Relaxed point defects in Zr2AlN (P63/mmc)

Each is one defect in a periodic cell, named by the atoms that it adds and removes. Nearby atoms may have rearranged, and its site needn't be the most stable one. Unless it was free, the lattice is the bulk crystal's, which may come from another functional.

One interstitial Be atom (Al18BeN18Zr36), relaxed in r2SCAN with the lattice free:
73
Lattice="4.8708 8.4364 0 4.8708 -8.4364 0 0 0 -14.3752" pbc="T T T"
N 4.872 2.811 -14.321
Zr 4.872 -4.696 -13.128
Zr 3.242 -1.872 -13.128
Zr 6.503 -1.872 -13.128
Zr 1.614 0.93 -13.134
Zr 4.872 0.926 -13.074
Zr 8.131 0.93 -13.134
Zr 3.24 3.754 -13.074
Zr 6.505 3.754 -13.074
Zr 4.872 6.574 -13.134
Al 4.872 -6.581 -10.796
Al 3.272 -3.737 -10.796
Al 6.473 -3.737 -10.796
Al 4.872 -0.965 -10.796
Al 1.61 -0.93 -10.796
Al 8.135 -0.93 -10.796
Al 3.201 1.846 -10.796
Al 6.544 1.846 -10.796
Al 4.872 4.741 -10.796
Zr 4.872 -4.696 -8.463
Zr 3.242 -1.872 -8.463
Zr 6.503 -1.872 -8.463
Zr 1.614 0.93 -8.457
Zr 4.872 0.926 -8.517
Zr 8.131 0.93 -8.457
Zr 3.24 3.754 -8.517
Zr 6.505 3.754 -8.517
Zr 4.872 6.574 -8.457
N 4.872 2.811 -7.271
N 3.258 -5.628 -7.201
N 6.486 -5.628 -7.201
N 1.627 -2.804 -7.201
N 4.872 -2.813 -7.194
N 8.117 -2.804 -7.201
N 0.002 -0.001 -7.167
N 3.242 -0.008 -7.201
N 6.503 -0.008 -7.201
Zr 3.272 1.887 -5.987
Zr 6.473 1.887 -5.987
Zr 4.872 4.659 -5.987
Zr 3.24 -3.756 -5.92
Zr 6.505 -3.756 -5.92
Zr 4.872 -0.928 -5.92
Zr 4.872 -6.586 -5.826
Zr 1.605 -0.927 -5.826
Zr 8.14 -0.927 -5.826
Al 4.872 -4.574 -3.608
Al 3.347 -1.933 -3.608
Al 6.398 -1.933 -3.608
Be 0.002 -0.001 -3.608
Al 4.872 0.963 -3.608
Al 1.968 1.134 -3.608
Al 7.776 1.134 -3.608
Al 3.272 3.735 -3.608
Al 6.472 3.735 -3.608
Al 4.872 6.164 -3.608
Zr 4.872 -6.586 -1.39
Zr 1.605 -0.927 -1.39
Zr 8.14 -0.927 -1.39
Zr 3.24 -3.756 -1.297
Zr 6.505 -3.756 -1.297
Zr 4.872 -0.928 -1.297
Zr 3.272 1.887 -1.23
Zr 6.473 1.887 -1.23
Zr 4.872 4.659 -1.23
N 3.258 -5.628 -0.015
N 6.486 -5.628 -0.015
N 1.627 -2.804 -0.015
N 4.872 -2.813 -0.023
N 8.117 -2.804 -0.015
N 0.002 -0.001 -0.049
N 3.242 -0.008 -0.015
N 6.503 -0.008 -0.015
